Relaxed structures from a DFT study of the aqueous equilibrium C6H13NO4 ⇌ C6H12NO4⁻ + H⁺; ligand, in any protonation state: bicinate

They can include metastable forms and fragments. Learned potentials proposed many of the starting structures.

A dissolved species (6 C, 13 H, 1 N and 4 O atoms, singlet), relaxed in B3LYP-D4 in a continuum of water:
24
pbc="F F F"
N 0.129 0.01 -0.236
C 1.562 -0.359 0.058
C 1.782 -0.98 1.429
O 1.478 -0.102 2.502
C 0.026 0.748 -1.543
C -1.253 1.566 -1.626
O -1.372 2.476 -0.539
C -0.821 -1.144 -0.132
C -1.485 -1.221 1.255
O -2.236 -2.2 1.448
O -1.237 -0.284 2.066
H 1.878 -1.057 -0.73
H 2.14 0.569 -0.031
H 1.231 -1.931 1.531
H 2.853 -1.223 1.49
H 0.086 0.011 -2.356
H 0.899 1.411 -1.6
H -1.253 2.09 -2.597
H -2.145 0.924 -1.594
H -1.615 -1.018 -0.878
H -0.284 -2.072 -0.364
H 0.5 -0.049 2.564
H -0.691 3.162 -0.619
H -0.172 0.673 0.502

A dissolved species (6 C, 13 H, 1 N and 4 O atoms, singlet), relaxed in B3LYP-D4 in a continuum of water:
24
pbc="F F F"
N 0.228 -0.01 -0.207
C 1.667 -0.44 -0.099
C 2.016 -0.877 1.308
O 1.776 0.222 2.181
C 0.02 0.869 -1.414
C -1.37 1.481 -1.507
O -1.671 2.359 -0.432
C -0.739 -1.152 -0.123
C -1.942 -0.822 0.777
O -2.826 -1.702 0.853
O -1.927 0.292 1.376
H 1.837 -1.247 -0.823
H 2.277 0.428 -0.381
H 1.424 -1.754 1.618
H 3.08 -1.171 1.311
H 0.223 0.25 -2.299
H 0.776 1.662 -1.349
H -1.387 2.071 -2.435
H -2.145 0.702 -1.606
H -1.066 -1.42 -1.135
H -0.225 -2.021 0.307
H 1.796 -0.091 3.098
H -1.854 1.8 0.354
H 0.031 0.571 0.629

A dissolved species (6 C, 13 H, 1 N and 4 O atoms, singlet), relaxed in B3LYP-D4 in a continuum of water:
24
pbc="F F F"
N 0.254 -0.002 -0.197
C 1.698 -0.399 -0.06
C 2.06 -0.862 1.343
O 1.879 0.165 2.314
C 0.035 0.807 -1.45
C -1.36 1.403 -1.565
O -1.662 2.333 -0.535
C -0.701 -1.148 -0.05
C -1.882 -0.783 0.867
O -2.757 -1.662 1.013
O -1.857 0.36 1.407
H 1.897 -1.191 -0.795
H 2.29 0.487 -0.322
H 1.505 -1.768 1.632
H 3.129 -1.122 1.323
H 0.238 0.142 -2.301
H 0.786 1.607 -1.432
H -1.389 1.945 -2.522
H -2.13 0.614 -1.619
H -1.055 -1.454 -1.042
H -0.173 -2 0.395
H 1 0.087 2.714
H -1.837 1.818 0.282
H 0.032 0.625 0.599

A dissolved species (6 C, 13 H, 1 N and 4 O atoms, singlet), relaxed in B3LYP-D4 in a continuum of water:
24
pbc="F F F"
N 0.094 -0.348 0.092
C 1.509 -0.863 0.116
C 2.528 0.25 -0.009
O 2.287 1.186 1.038
C -0.297 0.181 -1.264
C -1.642 0.894 -1.29
O -1.677 2.061 -0.482
C -0.888 -1.335 0.647
C -1.912 -0.655 1.574
O -2.83 -1.384 2.006
O -1.722 0.566 1.842
H 1.635 -1.371 1.081
H 1.619 -1.596 -0.693
H 3.527 -0.209 0.082
H 2.476 0.746 -0.992
H -0.308 -0.679 -1.948
H 0.491 0.876 -1.576
H -1.808 1.203 -2.332
H -2.464 0.207 -1.023
H -1.387 -1.857 -0.179
H -0.338 -2.077 1.239
H 2.794 1.993 0.865
H -1.747 1.762 0.45
H 0.061 0.449 0.756

A dissolved species (6 C, 13 H, 1 N and 4 O atoms, singlet), relaxed in B3LYP-D4 in a continuum of water:
24
pbc="F F F"
N -0.304 -0.075 -0.006
C -1.08 0.462 -1.184
C -0.262 1.345 -2.115
O 0.213 2.53 -1.493
C -1.211 -0.805 0.952
C -0.747 -0.749 2.4
O 0.43 -1.494 2.689
C 0.904 -0.874 -0.406
C 2.184 -0.022 -0.373
O 2.072 1.167 0.043
O 3.233 -0.591 -0.742
H -1.476 -0.406 -1.729
H -1.916 1.036 -0.762
H -0.937 1.643 -2.931
H 0.569 0.782 -2.574
H -1.315 -1.836 0.587
H -2.191 -0.315 0.899
H -0.624 0.303 2.711
H -1.56 -1.182 3.002
H 0.74 -1.302 -1.403
H 1.026 -1.701 0.303
H 0.958 2.274 -0.908
H 1.212 -0.939 2.549
H 0.082 0.747 0.492

A dissolved species (6 C, 13 H, 1 N and 4 O atoms, singlet), relaxed in B3LYP-D4 in a continuum of water:
24
pbc="F F F"
N 0.245 0.046 0.141
C 0.502 1.052 1.235
C -0.733 1.416 2.032
O -1.635 2.199 1.26
C 1.501 -0.734 -0.166
C 1.304 -1.876 -1.152
O 0.442 -2.895 -0.669
C -0.397 0.638 -1.081
C -1.501 -0.273 -1.641
O -2.036 0.105 -2.706
O -1.795 -1.304 -0.97
H 1.222 0.592 1.923
H 0.972 1.93 0.77
H -0.384 1.979 2.915
H -1.226 0.496 2.394
H 1.86 -1.127 0.794
H 2.234 -0.015 -0.558
H 0.963 -1.505 -2.134
H 2.296 -2.324 -1.306
H 0.378 0.83 -1.834
H -0.857 1.591 -0.802
H -0.449 -0.634 0.499
H -2.43 2.366 1.789
H -0.476 -2.551 -0.73

A dissolved species (6 C, 13 H, 1 N and 4 O atoms, singlet), relaxed in B3LYP-D4 in a continuum of water:
24
pbc="F F F"
N -0.193 -0.002 -0.027
C -0.927 0.198 -1.332
C -0.094 0.862 -2.418
O 0.305 2.185 -2.092
C -1.125 -0.514 1.033
C -0.593 -0.248 2.441
O -1.539 -0.672 3.411
C 1.056 -0.823 -0.166
C 2.305 0.064 -0.304
O 3.387 -0.535 -0.483
O 2.136 1.313 -0.204
H -1.265 -0.794 -1.662
H -1.801 0.819 -1.097
H -0.737 0.918 -3.309
H 0.778 0.244 -2.69
H -1.274 -1.587 0.849
H -2.082 0.006 0.902
H 0.38 -0.741 2.604
H -0.452 0.834 2.582
H 0.952 -1.492 -1.029
H 1.175 -1.444 0.73
H 1.032 2.116 -1.437
H -1.564 -1.641 3.429
H 0.141 0.934 0.269

A dissolved species with 12 outer waters (6 C, 37 H, 1 N and 16 O atoms, singlet), relaxed in B3LYP-D4 in a continuum of water:
60
pbc="F F F"
N 1.132 -1.137 -1.813
C 2.402 -1.919 -1.566
C 2.301 -2.99 -0.491
O 1.932 -2.466 0.779
C 1.418 -0.033 -2.805
C 0.234 0.864 -3.13
O -0.267 1.585 -2.014
C -0.03 -2.008 -2.185
C -1.296 -1.676 -1.39
O -2.19 -2.557 -1.373
O -1.35 -0.56 -0.806
H 2.692 -2.38 -2.52
H 3.16 -1.175 -1.291
H 1.605 -3.791 -0.779
H 3.304 -3.443 -0.426
H 1.774 -0.518 -3.725
H 2.235 0.557 -2.371
H 0.595 1.597 -3.866
H -0.579 0.295 -3.61
H -0.232 -1.907 -3.259
H 0.231 -3.054 -2.002
H 1.083 -2.881 1.075
H -0.722 0.934 -1.43
H 0.91 -0.661 -0.913
O -0.074 3.683 1.711
H -0.21 2.747 1.996
H 0.313 3.622 0.798
O -0.326 -3.72 1.596
H -1.229 -3.304 1.615
H -0.216 -4.149 2.458
O 1.155 3.532 -0.733
H 0.695 2.803 -1.213
H 1.981 3.128 -0.381
O -2.689 4.436 1.372
H -2.727 4.984 0.574
H -1.731 4.196 1.474
O 1.528 0.223 0.753
H 0.832 0.481 1.402
H 1.751 -0.714 0.957
O 3.301 2.307 0.597
H 2.744 1.497 0.696
H 3.124 2.828 1.412
O -0.413 1.073 2.508
H -1.283 0.687 2.21
H -0.326 0.861 3.449
O -4.317 2.233 1.218
H -4.759 2.264 0.356
H -3.732 3.034 1.235
O -2.856 -2.734 1.357
H -2.795 -2.712 0.376
H -2.926 -1.785 1.595
O 2.501 3.925 2.763
H 2.529 3.515 3.641
H 1.55 3.899 2.499
O -2.662 0.062 1.474
H -2.284 -0.125 0.578
H -3.299 0.809 1.353
O -1.153 -5.127 -0.759
H -0.779 -4.817 0.09
H -1.56 -4.312 -1.12

A dissolved species with 12 outer waters (6 C, 37 H, 1 N and 16 O atoms, singlet), relaxed in B3LYP-D4 in a continuum of water:
60
pbc="F F F"
N 1.475 0.23 -2.483
C 2.914 -0.202 -2.588
C 3.391 -0.774 -1.266
O 3.218 0.2 -0.245
C 1.16 1.352 -3.439
C -0.149 2.061 -3.13
O -0.156 2.627 -1.821
C 0.506 -0.91 -2.543
C -0.596 -0.792 -1.488
O -1.475 -1.682 -1.501
O -0.528 0.173 -0.671
H 3.002 -0.928 -3.406
H 3.495 0.694 -2.838
H 2.839 -1.693 -1.007
H 4.454 -1.046 -1.385
H 1.147 0.926 -4.452
H 1.991 2.062 -3.358
H -0.248 2.882 -3.854
H -1.017 1.396 -3.263
H 0.07 -0.96 -3.549
H 1.045 -1.847 -2.359
H 2.919 -0.264 0.585
H -0.362 1.893 -1.202
H 1.382 0.614 -1.526
O -1.752 3.818 0.365
H -0.949 3.663 0.924
H -1.414 3.718 -0.543
O -2.846 1.241 0.45
H -2.055 0.809 0.054
H -2.591 2.193 0.48
O 0.114 0.51 2.042
H -0.718 0.211 2.476
H -0.062 0.357 1.089
O 2.313 2.953 -0.33
H 2.66 2.037 -0.301
H 1.554 2.913 -0.947
O -2.426 -0.342 2.661
H -2.749 0.291 1.976
H -3.035 -0.274 3.432
O -1.747 -2.592 1.151
H -1.782 -2.239 0.237
H -2.007 -1.835 1.724
O 2.334 -1.086 1.932
H 1.901 -1.923 1.629
H 1.564 -0.503 2.132
O 0.524 3.237 1.831
H 0.349 2.284 2.015
H 1.218 3.204 1.133
O 0.943 -3.296 1.096
H -0.008 -3.044 1.175
H 1.065 -4.049 1.716
O -4.069 -0.234 4.895
H -4.036 0.626 5.343
H -5.01 -0.366 4.697
O -4.128 -0.668 -1.223
H -3.249 -1.086 -1.331
H -3.925 0.113 -0.67
O 1.392 -5.448 2.839
H 0.636 -6.055 2.881
H 1.513 -5.152 3.756

A dissolved species with 12 outer waters (6 C, 37 H, 1 N and 16 O atoms, singlet), relaxed in B3LYP-D4 in a continuum of water:
60
pbc="F F F"
N -0.253 -0.726 -2.447
C 1.215 -1.062 -2.449
C 1.684 -1.491 -1.07
O 1.217 -0.551 -0.114
C -0.651 -0.073 -3.745
C -2.062 0.495 -3.731
O -2.257 1.465 -2.708
C -1.126 -1.878 -2.037
C -2.012 -1.519 -0.837
O -2.449 -2.484 -0.163
O -2.249 -0.3 -0.628
H 1.386 -1.849 -3.196
H 1.73 -0.147 -2.764
H 1.318 -2.497 -0.813
H 2.786 -1.534 -1.093
H -0.549 -0.829 -4.535
H 0.078 0.729 -3.917
H -2.218 0.988 -4.7
H -2.816 -0.304 -3.641
H -1.768 -2.164 -2.88
H -0.499 -2.74 -1.792
H 1.065 -1.006 0.763
H -2.352 0.974 -1.859
H -0.363 -0.015 -1.704
O 3.593 1.496 2.666
H 3.177 1.64 1.778
H 4.542 1.418 2.49
O 2.594 -0.744 3.979
H 1.855 -0.418 4.544
H 2.949 0.056 3.524
O -1.385 -0.464 3.251
H -2.132 -1.079 3.046
H -1.54 0.317 2.659
O 2.34 1.853 0.247
H 1.548 2.408 0.444
H 1.962 0.944 0.108
O -0.304 3.35 -2.152
H -0.949 2.649 -2.407
H 0.588 2.998 -2.377
O -0.378 -4.043 1.025
H 0.094 -3.313 1.48
H -1.111 -3.591 0.56
O -0.033 3.255 0.529
H -0.063 4.149 0.901
H -0.19 3.361 -0.451
O 0.773 -1.752 2.195
H -0.024 -1.295 2.57
H 1.508 -1.49 2.805
O 2.316 2.441 -2.467
H 2.919 3.171 -2.67
H 2.447 2.259 -1.504
O -3.362 -2.166 2.387
H -4.239 -1.754 2.384
H -3.105 -2.235 1.432
O -1.971 1.49 1.459
H -2.094 0.858 0.717
H -1.278 2.119 1.152
O 0.288 -0.059 5.396
H -0.383 -0.176 4.68
H 0.194 0.862 5.682

A dissolved species (6 C, 12 H, 1 N and 4 O atoms, charge -1, singlet), relaxed in B3LYP-D4 in a continuum of water:
23
pbc="F F F"
N -0.391 0.037 -0.611
C 0.03 1.417 -0.733
C 0.31 2.101 0.607
O 1.263 1.398 1.396
C 0.261 -0.974 -1.418
C 1.545 -1.52 -0.795
O 1.309 -2.172 0.449
C -1.619 -0.247 0.075
C -1.516 -0.562 1.586
O -0.363 -0.73 2.096
O -2.595 -0.655 2.224
H -0.728 2.035 -1.265
H 0.948 1.442 -1.339
H 0.707 3.112 0.421
H -0.633 2.223 1.174
H 0.51 -0.576 -2.422
H -0.441 -1.811 -1.572
H 2.269 -0.693 -0.663
H 2.005 -2.259 -1.472
H -2.114 -1.125 -0.377
H -2.333 0.591 -0.028
H 0.828 0.554 1.656
H 0.748 -1.584 1.011

A dissolved species (6 C, 12 H, 1 N and 4 O atoms, charge -1, singlet), relaxed in B3LYP-D4 in a continuum of water:
23
pbc="F F F"
N -0.527 0.392 -0.509
C -1.516 -0.503 0.051
C -0.949 -1.836 0.561
O 0.213 -1.653 1.367
C -0.254 1.669 0.116
C 0.811 1.674 1.217
O 0.432 0.916 2.365
C 0.148 0.04 -1.725
C 1.541 -0.633 -1.641
O 2.199 -0.679 -2.715
O 1.945 -1.115 -0.54
H -2.008 0.02 0.884
H -2.307 -0.748 -0.69
H -1.711 -2.358 1.162
H -0.696 -2.489 -0.294
H 0.075 2.381 -0.663
H -1.19 2.073 0.543
H 0.968 2.711 1.557
H 1.771 1.304 0.814
H 0.28 0.933 -2.362
H -0.48 -0.659 -2.308
H 0.937 -1.415 0.717
H 0.315 -0.023 2.09

A dissolved species (6 C, 12 H, 1 N and 4 O atoms, charge -1, singlet), relaxed in B3LYP-D4 in a continuum of water:
23
pbc="F F F"
N 0.031 -0.348 -0.443
C 0.352 0.414 -1.633
C 0.932 1.789 -1.293
O 0.085 2.53 -0.421
C -1.118 -1.23 -0.465
C -1.822 -1.285 0.892
O -2.168 0.01 1.374
C 1.127 -0.711 0.421
C 1.253 0.125 1.716
O 2.214 -0.149 2.478
O 0.389 1.03 1.939
H -0.576 0.554 -2.207
H 1.076 -0.105 -2.302
H 1.054 2.373 -2.219
H 1.935 1.679 -0.841
H -1.826 -0.845 -1.215
H -0.863 -2.273 -0.76
H -2.752 -1.868 0.798
H -1.185 -1.805 1.632
H 1.051 -1.767 0.734
H 2.094 -0.629 -0.106
H 0.035 2.018 0.419
H -1.319 0.493 1.503

A dissolved species with 12 outer waters (6 C, 36 H, 1 N and 16 O atoms, charge -1, singlet), relaxed in B3LYP-D4 in a continuum of water:
59
pbc="F F F"
N -1.644 0.698 -2.079
C -1.658 2.146 -2.137
C -1.494 2.809 -0.771
O -0.322 2.354 -0.089
C -0.923 -0.026 -3.111
C 0.541 -0.262 -2.747
O 0.654 -1.009 -1.531
C -2.651 0.022 -1.31
C -2.208 -0.464 0.083
O -1.029 -0.201 0.474
O -3.044 -1.114 0.767
H -2.596 2.543 -2.585
H -0.83 2.468 -2.784
H -1.403 3.898 -0.895
H -2.376 2.616 -0.136
H -0.959 0.513 -4.076
H -1.411 -1 -3.27
H 1.068 0.701 -2.637
H 1.047 -0.843 -3.533
H -3.024 -0.869 -1.842
H -3.534 0.667 -1.15
H -0.452 1.39 0.098
H 0.1 -0.576 -0.837
O 0.248 3.503 2.319
H 0.71 4.335 2.139
H 0.017 3.139 1.427
O -1.975 -2.667 2.741
H -1.27 -2.112 3.118
H -2.388 -2.081 2.057
O 0.165 -0.663 2.883
H 0.786 0.097 3.014
H -0.3 -0.475 2.031
O 1.778 -2.756 2.071
H 1.1 -3.385 1.726
H 1.235 -2.005 2.415
O -0.345 -4.311 1.166
H -0.987 -3.78 1.695
H -0.464 -4.009 0.236
O 3.436 1.014 0.824
H 3.276 0.09 0.496
H 3.024 1.607 0.149
O 2.95 -1.512 -0.085
H 2.555 -1.996 0.684
H 2.182 -1.339 -0.678
O -0.617 -3.435 -1.46
H -0.133 -2.576 -1.543
H -0.172 -4.037 -2.074
O 1.931 1.433 3.111
H 1.372 2.21 2.875
H 2.494 1.283 2.313
O 2.213 2.674 -1.015
H 1.265 2.605 -0.741
H 2.458 3.597 -0.849
O -5.54 -1.672 -0.2
H -4.636 -1.465 0.147
H -5.986 -2.127 0.529
O 6.085 1.612 1.186
H 5.137 1.379 1.019
H 6.546 1.36 0.373

A dissolved species with 12 outer waters (6 C, 36 H, 1 N and 16 O atoms, charge -1, singlet), relaxed in B3LYP-D4 in a continuum of water:
59
pbc="F F F"
N -0.149 1.965 -2.322
C 0.326 3.277 -1.923
C 0.505 3.418 -0.412
O 1.401 2.446 0.13
C 0.398 1.37 -3.527
C 1.718 0.652 -3.261
O 1.561 -0.375 -2.278
C -1.414 1.523 -1.806
C -1.319 0.622 -0.565
O -0.193 0.145 -0.249
O -2.386 0.398 0.08
H -0.361 4.089 -2.252
H 1.295 3.455 -2.412
H 0.922 4.41 -0.185
H -0.474 3.348 0.098
H 0.565 2.125 -4.319
H -0.328 0.643 -3.922
H 2.478 1.376 -2.915
H 2.094 0.176 -4.18
H -1.962 0.934 -2.562
H -2.072 2.372 -1.55
H 1.031 1.565 -0.088
H 0.955 -0.05 -1.564
O -1.787 0.809 2.827
H -2.035 0.691 1.886
H -0.911 1.269 2.802
O 3.814 -1.072 -0.89
H 4.537 -1.196 -1.522
H 3.042 -0.775 -1.436
O -1.872 -3.303 -1.333
H -2.172 -2.947 -0.457
H -2.1 -4.244 -1.314
O 2.102 -0.298 3.485
H 1.625 -0.654 4.266
H 1.736 -0.821 2.731
O 0.713 2.008 2.84
H 0.995 2.217 1.922
H 1.26 1.225 3.097
O -1.177 -1.832 3.313
H -0.422 -1.932 2.685
H -1.422 -0.877 3.211
O 2.333 -3.331 -0.166
H 1.744 -3.336 -0.959
H 2.989 -2.629 -0.38
O 0.682 -3.017 -2.372
H 0.903 -2.063 -2.454
H -0.225 -3.053 -1.99
O 0.842 -1.698 1.473
H 0.42 -1.056 0.854
H 1.349 -2.334 0.91
O -4.768 1.573 -0.563
H -5.398 1.178 0.058
H -3.901 1.15 -0.344
O -2.826 -2.161 0.957
H -2.326 -2.238 1.796
H -2.675 -1.224 0.684
O 0.478 -1.463 5.496
H 0.061 -0.811 6.08
H -0.195 -1.64 4.792

A dissolved species with 12 outer waters (6 C, 36 H, 1 N and 16 O atoms, charge -1, singlet), relaxed in B3LYP-D4 in a continuum of water:
59
pbc="F F F"
N -0.203 1.442 -2.01
C 0.795 2.492 -2.058
C 1.333 2.874 -0.679
O 1.832 1.739 0.03
C -0.158 0.398 -3.019
C 0.812 -0.721 -2.651
O 0.471 -1.317 -1.393
C -1.431 1.687 -1.305
C -1.525 1.049 0.092
O -0.519 0.413 0.534
O -2.607 1.191 0.721
H 0.409 3.42 -2.535
H 1.633 2.137 -2.676
H 2.162 3.589 -0.789
H 0.546 3.363 -0.078
H 0.135 0.799 -4.009
H -1.167 -0.026 -3.132
H 1.842 -0.331 -2.602
H 0.785 -1.52 -3.409
H -2.299 1.314 -1.874
H -1.605 2.77 -1.17
H 1.062 1.143 0.191
H 0.223 -0.599 -0.761
O 5.669 0.855 1.157
H 6.212 1.621 0.917
H 5.138 0.648 0.342
O 2.496 -1.318 2.491
H 1.514 -1.333 2.579
H 2.739 -0.362 2.507
O -3.882 -1.201 -2.502
H -3.186 -1.735 -2.033
H -4.536 -1.849 -2.8
O -2.312 -2.849 1.497
H -1.503 -2.44 1.901
H -2.372 -3.741 1.869
O -3.661 -0.574 2.521
H -3.251 0.075 1.896
H -3.362 -1.442 2.179
O 3.225 1.392 2.414
H 4.143 1.28 2.078
H 2.714 1.647 1.613
O 2.836 -2.121 -0.135
H 1.971 -1.925 -0.562
H 2.712 -1.865 0.813
O -0.266 -1.364 2.521
H -0.413 -0.654 1.84
H -0.709 -1.026 3.333
O 3.994 0.276 -0.911
H 3.673 -0.632 -0.689
H 3.228 0.843 -0.662
O -1.864 -0.35 4.572
H -2.095 -0.975 5.276
H -2.602 -0.419 3.912
O -4.925 0.758 -0.794
H -4.593 0.056 -1.398
H -4.136 0.996 -0.261
O -1.95 -2.646 -1.261
H -1.079 -2.191 -1.347
H -2.09 -2.741 -0.291
